Relaxed point defects in InSnCuS4 (P4122)

Each is one defect in a periodic cell, named by the atoms that it adds and removes. Nearby atoms may have rearranged, and its site needn't be the most stable one. Unless it was free, the lattice is the bulk crystal's, which may come from another functional.

One interstitial In atom (Cu8In9S32Sn8, charge +2, atomic moments summing to 0.8 μB), relaxed in r2SCAN+rVV10:
57
Lattice="-7.4136 -7.4136 0 7.4136 -7.4136 0 0 -7.4136 10.4587" pbc="T T T"
In -0.023 -12.904 0.008
S -5.56 -7.396 0.014
S -1.929 -7.397 0.005
S 1.889 -7.398 0.015
S 5.528 -7.397 0.004
In -0.019 -5.688 0.009
Sn 3.684 -5.578 0.021
In -0.028 -1.814 0.012
S -1.923 -11.138 0.054
S -1.887 -3.743 0.054
Cu 1.901 -9.301 1.316
Cu -5.385 -9.332 1.51
S -0.04 -12.969 2.609
S -3.693 -12.922 2.599
Sn -1.806 -11.144 2.638
S -0.037 -9.3 2.563
In -1.816 -7.392 2.632
S -3.689 -5.543 2.584
S -0.046 -5.511 2.61
In -1.885 -14.778 2.701
Sn 5.533 -11.167 2.714
S -3.583 -9.296 2.714
S 3.766 -9.299 2.664
S 7.366 -9.3 2.668
Cu 1.885 -12.956 3.927
Cu 1.869 -5.503 3.93
In 0.002 -9.224 5.116
S 1.854 -14.86 5.233
S -1.88 -11.07 5.201
S 1.865 -11.076 5.241
S 5.517 -11.074 5.238
Sn -3.726 -9.236 5.238
Sn 3.689 -9.236 5.235
S -1.888 -7.455 5.241
S 1.869 -7.44 5.196
S -1.903 -14.858 5.276
S -5.569 -11.067 5.278
In -0.034 -16.635 5.361
Cu 5.51 -12.961 6.54
Cu -1.897 -12.922 6.547
Sn 1.769 -18.557 7.84
S 3.548 -16.709 7.763
In 1.781 -14.799 7.845
Sn 1.847 -11.165 7.772
S 0.016 -9.3 7.805
S 3.61 -9.293 7.808
In 1.849 -7.361 7.77
S 0.006 -20.383 7.868
S 0.004 -16.709 7.917
S 3.661 -12.953 7.886
S -3.757 -12.925 7.877
S 0.011 -12.924 7.869
Cu -2.037 -9.428 8.917
Cu -1.934 -16.709 9.155
S 1.884 -18.56 10.421
S 1.852 -11.147 10.425
Sn -3.721 -12.991 10.454

S in place of one Cu atom (Cu7In8S33Sn8, charge +3), loosely relaxed in r2SCAN+rVV10:
56
Lattice="-7.4136 -7.4136 0 7.4136 -7.4136 0 0 -7.4136 10.4587" pbc="T T T"
S 5.597 -7.361 0.037
In 0.024 -5.606 0.026
Sn 3.724 -5.599 0.005
S -1.843 -3.738 0.015
S 1.91 -3.745 0.021
S -1.827 -11.198 0.075
S 1.909 -7.392 0.065
Cu 1.84 -9.358 1.296
Cu -5.583 -9.236 1.288
S -3.569 -5.52 2.429
S -3.583 -12.936 2.589
Sn -1.986 -10.952 2.606
S 3.71 -9.352 2.646
S -0.05 -9.321 2.611
S 7.384 -9.253 2.633
In 5.494 -7.52 2.611
In -1.786 -7.413 2.593
S -0.005 -5.525 2.639
Sn -1.765 -3.679 2.57
S 0.177 -12.888 2.746
S -3.741 -9.212 2.675
S 1.756 -12.81 3.907
Cu 1.956 -5.544 3.916
S -1.835 -14.844 5.204
S -1.87 -11.074 5.161
S 5.47 -11.103 5.154
Sn 3.761 -9.183 5.218
In -0.087 -9.122 5.243
S 1.898 -7.464 5.198
S -1.962 -7.412 5.214
In -0.044 -16.756 5.276
S -5.512 -11.107 5.265
S 1.778 -11.011 5.278
Sn -3.705 -9.275 5.287
S 1.821 -14.997 5.359
Cu -1.839 -12.926 6.523
Cu 5.462 -12.927 6.547
S 0.033 -5.545 7.733
S -3.733 -12.955 7.826
Sn -5.581 -11.137 7.824
S -3.735 -9.32 7.844
S 0.047 -9.307 7.834
S 3.66 -9.338 7.78
In 1.849 -7.429 7.816
S 0.023 -16.745 7.879
S 0.036 -12.954 7.869
S 3.639 -12.955 7.913
In 1.808 -14.866 7.953
Sn 1.804 -11.145 7.96
Cu -1.888 -16.75 9.155
Cu -1.835 -9.284 9.155
In 0.029 -20.429 10.251
Sn -3.652 -13.005 10.34
S 1.887 -18.619 10.394
S -5.518 -14.77 10.425
S -1.867 -14.82 10.435

S in place of one Cu atom (Cu7In8S33Sn8, charge +1), loosely relaxed in r2SCAN+rVV10:
56
Lattice="-7.4136 -7.4136 0 7.4136 -7.4136 0 0 -7.4136 10.4587" pbc="T T T"
S -5.522 -7.376 0
S 1.911 -7.395 0.005
S 5.602 -7.343 0.019
In 0.016 -5.623 0.002
S -1.854 -11.196 0.051
Cu -5.545 -9.286 1.319
Cu 1.862 -9.308 1.313
S -3.608 -5.499 2.487
Sn -1.807 -3.724 2.546
In -1.809 -14.844 2.615
S -3.61 -12.945 2.575
S 0.048 -12.779 2.609
Sn -1.888 -11.03 2.609
S -0.061 -9.254 2.609
S 3.766 -9.282 2.611
S 7.385 -9.295 2.628
In -1.853 -7.374 2.578
S 0 -5.538 2.61
S -3.69 -9.281 2.672
Cu 1.94 -5.589 3.893
S 1.185 -12.765 4.38
S 5.496 -11.101 5.144
S -1.795 -14.849 5.214
S -1.849 -11.081 5.183
S 1.775 -10.911 5.192
Sn 3.803 -9.158 5.164
In -0.087 -9.076 5.245
S 1.925 -7.455 5.219
S -1.962 -7.409 5.219
In 0.011 -16.805 5.261
S 1.891 -15.106 5.303
S -5.475 -11.183 5.267
Sn -3.678 -9.335 5.276
Cu -1.874 -12.938 6.546
Cu 5.496 -12.917 6.553
S 3.666 -9.356 7.748
S 0.058 -5.549 7.746
S 0.046 -12.967 7.831
Sn -5.538 -11.141 7.837
S -3.698 -9.33 7.845
S 0.027 -16.781 7.874
In 1.825 -14.895 7.87
In -5.525 -14.844 7.856
S -3.716 -12.967 7.889
S 3.633 -12.949 7.872
Sn 1.786 -11.13 7.914
S 0.055 -9.27 7.85
Cu -1.896 -16.759 9.134
Cu -1.818 -9.266 9.17
In 0.04 -20.4 10.276
S 1.898 -18.577 10.391
S -1.868 -14.824 10.415
Sn -3.66 -13.003 10.447
S 1.904 -11.162 10.445
Sn 3.719 -13.013 10.453
S -1.826 -11.153 10.455

S in place of one In atom (Cu8In7S33Sn8, charge +1), loosely relaxed in r2SCAN+rVV10:
56
Lattice="-7.4136 -7.4136 0 7.4136 -7.4136 0 0 -7.4136 10.4587" pbc="T T T"
S 1.791 -11.196 0.006
S -1.933 -7.372 0
S -5.669 -7.323 0.044
Sn -3.736 -5.559 0.024
S -1.904 -3.728 0.042
Cu -5.54 -9.277 1.32
Cu 1.895 -9.297 1.306
S 0.026 -12.953 2.505
S -3.621 -12.939 2.536
In -1.794 -14.827 2.61
Sn -1.788 -11.112 2.565
S -3.651 -9.308 2.635
S -0.029 -9.284 2.603
S 3.774 -9.287 2.639
In -1.819 -7.409 2.619
S -3.642 -5.524 2.579
S -0.015 -5.534 2.604
Sn -1.805 -3.71 2.619
S -0.032 -1.89 2.621
Cu 1.888 -12.948 3.878
Cu 1.921 -5.516 3.898
S -1.866 -11.096 5.142
In -0.006 -16.655 5.232
S 1.883 -14.875 5.205
S -1.876 -14.841 5.22
S 1.89 -11.077 5.248
S 5.526 -11.084 5.195
Sn -3.703 -9.257 5.223
In 0.007 -9.237 5.214
Sn 3.712 -9.223 5.226
S -1.879 -7.458 5.233
S 1.883 -7.429 5.232
S -5.538 -11.093 5.306
Cu 5.535 -12.956 6.573
Cu -1.919 -12.926 6.556
S 0.035 -16.692 7.85
In 1.823 -14.813 7.826
S 0.011 -12.942 7.848
Sn 1.813 -11.132 7.827
S -3.768 -9.311 7.814
S 0.042 -9.312 7.828
S 3.64 -9.283 7.817
In 1.795 -7.411 7.844
S -0.028 -20.373 7.94
Sn 1.79 -18.536 7.885
S -3.789 -12.946 7.919
S 3.654 -12.939 7.872
Cu -1.884 -16.713 9.139
Cu -1.87 -9.272 9.128
S 0.002 -20.459 10.45
S -1.781 -18.614 10.444
S 1.936 -14.791 10.449
S 5.676 -14.738 10.401
Sn 3.737 -12.971 10.425
S 1.906 -11.14 10.401
In 0.001 -13.002 10.454

Cu in place of one S atom (Cu9In8S31Sn8, charge +1), loosely relaxed in r2SCAN+rVV10:
56
Lattice="-7.4136 -7.4136 0 7.4136 -7.4136 0 0 -7.4136 10.4587" pbc="T T T"
S -1.891 -11.151 0.029
S 1.889 -7.366 0.01
S 5.505 -7.369 0.008
S -1.849 -3.7 0.051
Sn -3.737 -5.538 0.335
Cu -5.579 -9.352 1.252
Cu 1.89 -9.283 1.298
Cu -4.555 -7.113 2.243
In -1.867 -14.784 2.621
S -3.671 -12.891 2.565
S -0.021 -12.94 2.565
Sn -1.77 -11.117 2.586
S -0.013 -9.287 2.617
S 3.761 -9.346 2.634
In -1.767 -7.423 2.564
S -0.056 -5.509 2.602
Sn -1.648 -3.557 2.56
S 0.02 -16.613 2.652
S -3.735 -9.262 2.66
Cu 1.893 -5.523 3.925
Cu 1.638 -12.994 4.048
S 5.525 -11.107 5.114
S -1.885 -14.852 5.228
S 1.928 -14.871 5.196
S -1.876 -11.09 5.166
S 1.894 -11.081 5.233
In 0.01 -9.219 5.233
Sn 3.729 -9.246 5.212
S -1.891 -7.427 5.172
S 1.917 -7.447 5.208
In 0.009 -16.65 5.278
S -5.503 -11.085 5.289
Sn -3.668 -9.269 5.254
Cu 5.539 -12.939 6.5
Cu -1.955 -12.939 6.589
S 0.073 -16.705 7.844
In -5.51 -14.802 7.826
S -7.355 -12.948 7.793
S 0.044 -12.948 7.792
Sn 1.832 -11.126 7.815
S -3.712 -9.284 7.802
S 0.07 -9.288 7.822
S 3.69 -9.313 7.78
In 1.857 -14.817 7.853
S 3.678 -12.937 7.867
Sn -5.535 -11.141 7.875
S -3.717 -12.934 8.076
Cu -1.849 -16.708 9.133
Cu -1.833 -9.27 9.143
In -0.026 -20.421 10.371
S 1.824 -18.55 10.424
S -1.857 -14.821 10.44
In -0.026 -13.028 10.387
Sn 3.697 -12.988 10.446
S 1.866 -11.184 10.387
S -5.632 -14.853 10.455

Cu in place of one S atom (Cu9In8S31Sn8, charge +3), loosely relaxed in r2SCAN+rVV10:
56
Lattice="-7.4136 -7.4136 0 7.4136 -7.4136 0 0 -7.4136 10.4587" pbc="T T T"
In -0.02 -13.003 0.035
S -1.901 -11.17 0.023
S -5.554 -7.38 0.015
S -1.872 -3.765 0.021
Cu -5.602 -9.336 1.245
Cu 1.787 -9.266 1.253
S -3.629 -12.947 2.534
Sn 5.34 -10.923 2.525
In -2.036 -7.58 2.524
S -3.614 -5.528 2.548
In -1.796 -14.795 2.584
S 0.002 -12.93 2.628
Sn -1.823 -11.14 2.586
S -3.766 -9.38 2.632
S -0.09 -9.245 2.578
S 3.628 -9.196 2.635
S -0.076 -1.962 2.571
Cu 1.94 -12.94 3.907
Cu 2.437 -5.549 4.261
S 5.563 -11.124 5.08
S -1.828 -7.385 5.111
In -0.023 -16.613 5.202
S -1.909 -14.865 5.196
S 1.897 -14.876 5.174
S -1.918 -11.075 5.157
S 1.906 -11.058 5.23
In -0.031 -9.293 5.2
Sn -3.697 -9.221 5.22
S -5.583 -11.092 5.294
Sn 3.71 -9.24 5.253
S 1.822 -7.439 5.256
Cu 0.268 -5.563 5.484
Cu -1.97 -12.943 6.485
Cu 5.433 -12.93 6.52
S 0.017 -12.941 7.662
S 0.01 -20.343 7.814
S 0.021 -16.699 7.817
In 1.821 -14.836 7.799
Sn 1.821 -11.114 7.799
S -3.741 -9.281 7.79
S 0.023 -9.306 7.811
S 3.672 -9.31 7.809
Sn 1.819 -18.499 7.881
S 3.627 -12.95 7.857
S -3.784 -12.946 7.871
In 1.81 -7.447 7.896
Cu -1.868 -16.719 9.137
Cu -1.872 -9.297 9.125
In -0.06 -13.004 10.148
S 1.86 -18.571 10.422
S 5.515 -14.795 10.438
Sn -3.748 -13.001 10.416
Sn 3.688 -13.011 10.411
S 1.818 -11.215 10.395
S -1.877 -14.766 10.45
S 1.806 -14.744 10.457

Cu in place of one S atom (Cu9In8S31Sn8, charge -1), loosely relaxed in r2SCAN+rVV10:
56
Lattice="-7.4136 -7.4136 0 7.4136 -7.4136 0 0 -7.4136 10.4587" pbc="T T T"
S -1.878 -11.179 0.043
S -5.754 -7.562 0.034
Sn 3.703 -5.609 0
Sn -3.656 -5.145 0.236
Cu -3.747 -7.6 1.102
Cu 1.822 -9.162 1.317
Cu -5.748 -9.449 1.387
S -0.058 -12.972 2.603
S -3.649 -12.938 2.583
Sn -1.849 -11.15 2.617
S -3.758 -9.293 2.625
In 5.568 -7.48 2.582
In -1.496 -7.416 2.565
S 0.126 -5.559 2.597
Sn 5.345 -11.334 2.746
S -0.001 -9.393 2.68
S 7.226 -9.435 2.686
S 3.628 -9.158 2.71
Cu 1.974 -5.584 3.975
Cu 1.406 -12.92 4.255
S -1.898 -7.372 5.132
In -0.027 -16.687 5.224
S 1.845 -14.861 5.22
S -1.867 -14.806 5.242
S -1.907 -11.039 5.192
Sn -3.704 -9.192 5.209
Sn 3.753 -9.172 5.25
S -5.491 -11.088 5.257
S 1.893 -11.041 5.283
In 0.012 -9.192 5.274
S 1.913 -7.414 5.33
S 5.508 -11.023 5.391
Cu 5.535 -12.955 6.603
Cu -1.947 -12.893 6.57
S 0.067 -16.709 7.812
In 1.794 -14.808 7.848
S -7.348 -12.948 7.846
S 0.024 -12.911 7.819
Sn -5.557 -11.119 7.812
Sn 1.844 -11.106 7.833
S 0.066 -9.267 7.809
S 3.695 -9.284 7.835
S -3.735 -9.242 7.755
S 3.649 -12.958 7.884
In -5.504 -14.807 7.956
S -3.716 -12.896 8.046
Cu -1.852 -9.21 9.011
Cu -1.794 -16.79 9.119
In 0.027 -20.398 10.438
S 1.755 -18.397 10.382
S -1.734 -14.927 10.427
S 5.518 -14.776 10.427
S 1.845 -14.747 10.443
In -0.035 -12.9 10.441
S 1.927 -11.167 10.393
S -1.728 -10.968 10.43

Cu in place of one S atom (Cu9In8S31Sn8, charge +2, atomic moments summing to 0.7 μB), loosely relaxed in r2SCAN+rVV10:
56
Lattice="-7.4136 -7.4136 0 7.4136 -7.4136 0 0 -7.4136 10.4587" pbc="T T T"
S -1.897 -11.142 0.04
S -5.613 -7.418 0.034
S -1.863 -7.404 0.009
S 1.892 -7.368 0.022
S 5.519 -7.378 0.009
Sn -3.704 -5.554 0.108
S -1.855 -3.718 0.067
Cu -5.567 -9.379 1.259
Cu 1.907 -9.297 1.289
Cu -4.685 -7.143 2.16
S 0.026 -16.612 2.65
In -1.872 -14.788 2.618
S -3.67 -12.881 2.573
S -0.007 -12.948 2.561
Sn -1.765 -11.128 2.594
S 3.766 -9.368 2.637
S 0.016 -9.324 2.62
In -1.692 -7.474 2.583
S -0.058 -5.509 2.612
Sn -1.637 -3.553 2.585
S -3.711 -9.209 2.662
Cu 1.889 -5.511 3.922
Cu 1.581 -12.994 4.101
S 5.522 -11.107 5.133
S -1.875 -14.854 5.218
S 1.931 -14.863 5.225
S -1.877 -11.075 5.166
In 0.008 -9.225 5.249
Sn 3.732 -9.244 5.215
S 1.909 -7.451 5.187
S -1.889 -7.422 5.175
In 0.009 -16.636 5.285
S -5.509 -11.07 5.287
S 1.892 -11.072 5.265
Sn -3.67 -9.258 5.264
Cu -1.902 -12.937 6.549
Cu 5.535 -12.942 6.514
In -5.534 -14.799 7.771
S -7.355 -12.951 7.799
S 0.041 -12.947 7.816
Sn 1.829 -11.124 7.835
S -3.724 -9.29 7.809
S 3.674 -9.298 7.789
Sn 1.846 -18.528 7.86
S 0.057 -16.686 7.859
In 1.862 -14.805 7.87
S 3.682 -12.924 7.884
S 0.066 -9.273 7.851
S -3.717 -12.936 7.984
Cu -1.868 -16.703 9.134
Cu -1.847 -9.289 9.147
In -0.043 -20.404 10.37
S 1.845 -18.565 10.418
In -0.005 -13.025 10.409
S 1.875 -11.19 10.404
Sn 3.706 -12.997 10.455

Cu in place of one Sn atom (Cu9In8S32Sn7, charge -3), relaxed in r2SCAN+rVV10:
56
Lattice="-7.4136 -7.4136 0 7.4136 -7.4136 0 0 -7.4136 10.4587" pbc="T T T"
In 0.129 -13.011 0.027
S -1.858 -11.187 0.032
S -5.48 -7.37 0.03
S 5.55 -7.345 0
Cu -3.725 -5.59 0.003
S -1.918 -3.753 0.013
Cu -5.608 -9.294 1.254
Cu 1.813 -9.292 1.257
In -1.926 -7.378 2.5
S -3.701 -5.515 2.468
Sn -1.903 -3.749 2.514
In -1.821 -14.837 2.602
S -3.665 -12.945 2.577
Sn -1.816 -11.108 2.6
S -3.712 -9.326 2.637
S -0.059 -9.261 2.619
S 3.708 -9.27 2.645
S 7.347 -9.322 2.621
S -0.043 -5.536 2.603
S -0.029 -12.942 2.654
Cu 1.967 -12.937 3.93
Cu 1.874 -5.533 3.91
S 5.522 -11.091 5.149
In 0.003 -16.702 5.225
S -1.868 -14.865 5.223
S 1.877 -14.867 5.226
S -1.868 -11.07 5.177
Sn -3.703 -9.246 5.22
In 0.002 -9.18 5.225
Sn 3.715 -9.246 5.222
S -1.9 -7.43 5.184
S -5.511 -11.091 5.293
S 1.878 -11.069 5.268
S 1.908 -7.433 5.266
Cu -1.969 -12.934 6.515
Cu 5.545 -12.938 6.537
S 0.071 -16.737 7.833
In 1.823 -14.833 7.849
S -7.368 -12.949 7.839
S 0.025 -12.94 7.786
Sn 1.818 -11.114 7.847
S -3.706 -9.267 7.799
S 0.061 -9.263 7.834
S 3.712 -9.326 7.807
In -5.486 -14.79 7.95
S 3.671 -12.945 7.873
Sn -5.505 -11.168 7.928
S -3.711 -12.932 7.983
Cu -1.801 -16.703 9.196
Cu -1.809 -9.285 9.192
S 1.921 -18.584 10.429
S -1.933 -14.779 10.419
In -0.129 -13.01 10.409
S 1.862 -11.187 10.413
S 1.866 -14.766 10.452
Sn 3.706 -12.995 10.454

Cu in place of one Sn atom (Cu9In8S32Sn7, charge -2, atomic moments summing to 0.8 μB), loosely relaxed in r2SCAN+rVV10:
56
Lattice="-7.4136 -7.4136 0 7.4136 -7.4136 0 0 -7.4136 10.4587" pbc="T T T"
In 0.106 -13.016 0.032
S -1.867 -11.184 0.047
S -5.497 -7.371 0.034
Cu -3.71 -5.555 0.001
S -1.895 -3.746 0.019
Cu -5.594 -9.294 1.257
Cu 1.83 -9.299 1.261
S -3.698 -5.525 2.412
In -1.89 -7.395 2.494
Sn -1.876 -3.73 2.521
In -1.821 -14.832 2.61
S -3.671 -12.947 2.566
Sn -1.822 -11.116 2.612
S -3.7 -9.324 2.642
S -0.05 -9.283 2.622
S 3.716 -9.268 2.644
S 7.359 -9.312 2.627
S -0.037 -5.528 2.604
S -0.037 -12.936 2.66
Cu 1.969 -12.943 3.881
Cu 1.879 -5.531 3.915
S 5.515 -11.091 5.142
In 0 -16.697 5.224
S -1.882 -14.868 5.246
S 1.885 -14.87 5.203
S -1.872 -11.068 5.197
Sn -3.703 -9.244 5.223
In 0.001 -9.177 5.222
Sn 3.711 -9.245 5.223
S -1.907 -7.43 5.171
S -5.51 -11.091 5.305
S 1.875 -11.07 5.252
S 1.912 -7.432 5.275
Cu 5.549 -12.938 6.533
Cu -1.974 -12.933 6.564
S 0.057 -16.719 7.823
In 1.825 -14.825 7.84
S -7.37 -12.945 7.843
S 0.033 -12.935 7.785
Sn 1.828 -11.124 7.838
S -3.718 -9.27 7.802
S 0.058 -9.289 7.822
S 3.703 -9.326 7.803
Sn 1.878 -18.56 7.927
S 3.678 -12.947 7.874
In -5.517 -14.81 7.957
S -3.713 -12.937 8.043
Cu -1.817 -16.706 9.192
Cu -1.826 -9.295 9.175
S 1.907 -18.582 10.43
S -1.918 -14.78 10.416
S 1.875 -14.768 10.449
In -0.103 -13.014 10.414
Sn 3.704 -12.995 10.448
S 1.867 -11.186 10.403
S 5.536 -14.767 10.456

Cu in place of one In atom (Cu9In7S32Sn8, charge -2), loosely relaxed in r2SCAN+rVV10:
56
Lattice="-7.4136 -7.4136 0 7.4136 -7.4136 0 0 -7.4136 10.4587" pbc="T T T"
Cu 0.011 -12.979 0.002
S -1.789 -11.207 0.017
S -1.901 -7.362 0
S -5.63 -7.325 0.03
Sn -3.805 -5.598 0.02
S -1.908 -3.76 0.045
Cu -5.489 -9.273 1.264
Cu 1.93 -9.307 1.253
In -1.752 -14.789 2.529
S -0.001 -12.935 2.548
Sn -1.757 -11.156 2.549
S -3.659 -12.94 2.562
S -3.646 -9.308 2.648
S -0.006 -9.273 2.604
S 3.768 -9.273 2.644
In -1.829 -7.416 2.6
S -3.68 -5.528 2.602
S -0.03 -5.526 2.614
Sn -1.837 -3.706 2.603
S -0.011 -1.909 2.596
Cu 1.824 -12.932 3.927
Cu 1.896 -5.531 3.919
In 0.008 -16.653 5.226
S 1.898 -14.87 5.22
S -1.866 -14.849 5.194
S -1.876 -11.088 5.162
S 5.525 -11.058 5.18
Sn -3.704 -9.272 5.228
In 0 -9.244 5.229
Sn 3.707 -9.196 5.228
S -1.887 -7.459 5.224
S -5.532 -11.085 5.287
S 1.895 -11.064 5.268
S 1.865 -7.436 5.258
Cu -1.889 -12.941 6.541
Cu 5.574 -12.939 6.529
S 0.016 -16.693 7.848
In 1.834 -14.839 7.842
S 0.044 -12.943 7.832
S 3.665 -12.938 7.847
Sn 1.834 -11.103 7.843
S -3.769 -9.311 7.804
S 3.658 -9.273 7.807
S 0.002 -20.355 7.884
Sn 1.761 -18.574 7.897
S -3.756 -12.949 7.89
S 0.009 -9.313 7.854
In 1.752 -7.385 7.919
Cu -1.904 -16.728 9.174
Cu -1.936 -9.265 9.194
S 1.804 -18.618 10.429
S 1.906 -14.776 10.442
S 5.641 -14.738 10.417
Sn 3.814 -13.011 10.432
S 1.913 -11.178 10.402
In 0.001 -12.998 10.452

Cu in place of one In atom (Cu9In7S32Sn8, charge -1, atomic moments summing to 0.8 μB), loosely relaxed in r2SCAN+rVV10:
56
Lattice="-7.4136 -7.4136 0 7.4136 -7.4136 0 0 -7.4136 10.4587" pbc="T T T"
Cu 0.007 -12.977 0
S -1.731 -11.251 0.006
S -5.682 -7.287 0.032
Sn -3.788 -5.586 0.021
In -0.003 -5.587 -0.001
S -1.91 -3.76 0.034
Cu 1.912 -9.311 1.264
Cu -5.504 -9.248 1.258
S -3.64 -12.947 2.55
In -1.752 -14.803 2.563
S -0.008 -12.939 2.6
Sn -1.754 -11.157 2.58
S -3.646 -9.318 2.634
S -0.012 -9.286 2.61
S 3.762 -9.278 2.644
In -1.832 -7.424 2.603
S -3.668 -5.526 2.592
S -0.036 -5.529 2.616
Sn -1.83 -3.696 2.6
S -0.01 -1.905 2.61
Cu 1.848 -12.933 3.925
Cu 1.909 -5.527 3.898
In 0.01 -16.647 5.223
S 1.901 -14.867 5.217
S -1.875 -14.85 5.215
S -1.876 -11.082 5.174
S 5.526 -11.059 5.175
Sn -3.713 -9.274 5.226
In 0.005 -9.235 5.226
Sn 3.708 -9.201 5.229
S -1.897 -7.462 5.223
S 1.883 -7.434 5.238
S -5.535 -11.09 5.279
S 1.894 -11.063 5.278
Cu 5.56 -12.934 6.521
Cu -1.895 -12.935 6.556
S 0.012 -20.346 7.84
S 0.012 -16.696 7.835
In 1.835 -14.844 7.835
S 0.043 -12.94 7.838
Sn 1.834 -11.1 7.848
S -3.758 -9.315 7.804
S 0.009 -9.314 7.842
S 3.654 -9.268 7.818
Sn 1.762 -18.558 7.874
S -3.769 -12.946 7.901
S 3.666 -12.941 7.86
In 1.746 -7.385 7.879
Cu -1.89 -16.759 9.178
Cu -1.917 -9.257 9.186
S 1.791 -18.626 10.436
S 1.912 -14.773 10.449
S 5.645 -14.73 10.424
Sn 3.796 -13.013 10.432
S 1.921 -11.168 10.409
S -1.921 -14.788 10.451

Sn in place of one S atom (Cu8In8S31Sn9, charge -2), loosely relaxed in r2SCAN+rVV10:
56
Lattice="-7.4136 -7.4136 0 7.4136 -7.4136 0 0 -7.4136 10.4587" pbc="T T T"
In 0.071 -13.005 0.002
S -1.87 -11.183 0.029
Cu -5.599 -9.336 1.309
Cu 1.82 -9.247 1.303
In -1.707 -7.387 2.508
Sn -1.757 -3.749 2.518
S -3.672 -12.951 2.561
S -0.108 -12.942 2.621
Sn -1.892 -11.12 2.613
S -0.059 -9.317 2.629
S 7.35 -9.295 2.631
In 5.534 -7.428 2.602
S 0.162 -5.528 2.555
Sn 3.598 -13.051 2.743
S -3.741 -9.382 2.661
S 3.675 -9.197 2.654
Cu 1.959 -5.535 3.97
Cu 1.553 -12.948 4.139
S -1.878 -14.854 5.23
S -1.879 -11.08 5.189
Sn 3.734 -9.253 5.187
Sn -3.685 -9.227 5.203
In -0.02 -9.194 5.248
In -0.036 -16.703 5.254
S 1.818 -14.905 5.272
S -5.508 -11.086 5.293
S 5.543 -11.065 5.259
S 1.829 -11.048 5.304
S -1.873 -7.456 5.318
S 1.905 -7.441 5.257
Cu -1.874 -12.94 6.556
Cu 5.533 -12.926 6.609
S 0.037 -16.716 7.837
S -7.364 -12.942 7.842
S 0.063 -12.938 7.799
S -3.735 -9.291 7.776
S 0.048 -9.285 7.827
S 3.678 -9.301 7.775
Sn 1.823 -18.515 7.866
In 1.826 -14.845 7.855
S -3.744 -12.939 7.891
S 3.651 -12.944 7.873
Sn 1.829 -11.099 7.85
In 1.841 -7.421 7.861
Cu -1.862 -16.799 9.084
Cu -1.85 -9.224 9.07
S -1.756 -14.862 10.301
S 1.838 -18.503 10.379
S -5.569 -14.865 10.423
S 1.917 -14.784 10.433
S 5.548 -14.776 10.434
Sn -3.587 -13.008 10.421
In 0.021 -12.994 10.423
Sn 3.732 -13.002 10.438
S 1.926 -11.166 10.396
S -1.746 -11.094 10.362

Sn in place of one S atom (Cu8In8S31Sn9, charge -1, atomic moments summing to 0.7 μB), relaxed in r2SCAN+rVV10:
56
Lattice="-7.4136 -7.4136 0 7.4136 -7.4136 0 0 -7.4136 10.4587" pbc="T T T"
S -1.868 -11.189 0.038
Cu -5.574 -9.31 1.303
Cu 1.851 -9.239 1.291
In -1.65 -7.448 2.516
Sn -1.727 -3.755 2.543
S -0.106 -12.963 2.614
S -3.68 -12.941 2.56
Sn -1.874 -11.134 2.612
S -0.014 -9.363 2.632
S -3.687 -9.296 2.628
S 7.371 -9.304 2.634
In 5.532 -7.446 2.592
S 0.132 -5.564 2.571
Sn 3.55 -12.979 2.748
S 3.69 -9.245 2.658
Cu 1.947 -5.549 3.968
Cu 1.511 -12.966 4.178
S -1.883 -14.844 5.218
S -1.883 -11.071 5.181
Sn -3.696 -9.231 5.196
In -0.009 -9.21 5.247
Sn 3.74 -9.244 5.204
S 1.904 -7.451 5.25
S -1.88 -7.427 5.219
In -0.042 -16.688 5.262
S 1.818 -14.911 5.281
S -5.515 -11.085 5.276
S 1.847 -11.059 5.316
S 5.546 -11.056 5.261
Cu -1.877 -12.934 6.552
Cu 5.535 -12.941 6.573
S -7.365 -12.941 7.821
S 0.058 -12.937 7.804
S -3.731 -9.287 7.766
S 0.035 -9.279 7.818
S 3.679 -9.294 7.791
Sn 1.821 -18.516 7.853
S 0.031 -16.711 7.851
In 1.829 -14.843 7.866
S -3.744 -12.94 7.891
S 3.659 -12.946 7.871
Sn 1.833 -11.097 7.862
In 1.835 -7.419 7.853
Cu -1.864 -16.789 9.126
Cu -1.856 -9.24 9.074
In 0.054 -20.423 10.436
S 1.838 -18.501 10.374
S -1.786 -14.856 10.371
S -5.576 -14.849 10.411
S 1.904 -14.773 10.442
S 5.539 -14.786 10.435
Sn -3.618 -12.986 10.419
In 0.012 -12.981 10.414
Sn 3.729 -13.005 10.434
S 1.926 -11.161 10.407
S -1.759 -11.101 10.385

Sn in place of one Cu atom (Cu7In8S32Sn9, charge +3), relaxed in r2SCAN+rVV10:
56
Lattice="-7.4136 -7.4136 0 7.4136 -7.4136 0 0 -7.4136 10.4587" pbc="T T T"
S -1.875 -11.171 0.042
S -1.9 -7.377 0.007
In -0.013 -5.59 0.032
Sn 3.707 -5.59 0.024
S 1.882 -7.373 0.113
S -1.904 -3.759 0.06
S 1.883 -3.75 0.053
Cu 1.884 -9.365 1.304
Cu -5.528 -9.235 1.306
S -0.097 -12.955 2.518
S -3.6 -5.545 2.519
S 0.002 -16.65 2.637
S -3.633 -12.937 2.589
Sn -1.914 -11.03 2.588
S -0.007 -9.353 2.626
In -1.741 -7.472 2.602
In 5.504 -7.49 2.58
S -0.045 -5.522 2.649
Sn -1.733 -3.631 2.611
S 3.724 -9.359 2.669
S -3.697 -9.232 2.68
Sn 1.853 -12.963 3.909
Cu 1.903 -5.521 3.907
S -1.817 -14.83 5.202
S -1.809 -11.105 5.161
S 5.487 -11.095 5.175
S -5.519 -11.048 5.249
In -0.045 -9.158 5.242
Sn 3.791 -9.154 5.239
S 1.9 -7.469 5.196
S -1.931 -7.427 5.219
In -0.055 -16.725 5.257
S 1.886 -14.904 5.318
S 1.883 -11.029 5.334
Sn -3.615 -9.329 5.256
Cu -1.828 -12.936 6.547
Cu 5.464 -12.936 6.55
S 0.04 -5.53 7.724
Sn 1.827 -18.528 7.812
S 0.037 -16.703 7.844
S -3.748 -12.944 7.794
S -3.747 -9.281 7.801
S 0.035 -9.315 7.836
S 3.666 -9.319 7.789
In 1.828 -7.427 7.805
S 0.048 -12.946 7.878
S 3.634 -12.944 7.922
In 1.815 -14.844 8.026
Sn 1.814 -11.12 8.005
Cu -1.889 -16.716 9.142
Cu -1.88 -9.31 9.147
In -0.019 -20.428 10.269
Sn -3.705 -13.012 10.303
S 1.883 -18.611 10.38
S -5.531 -14.773 10.418
S 5.533 -14.79 10.453
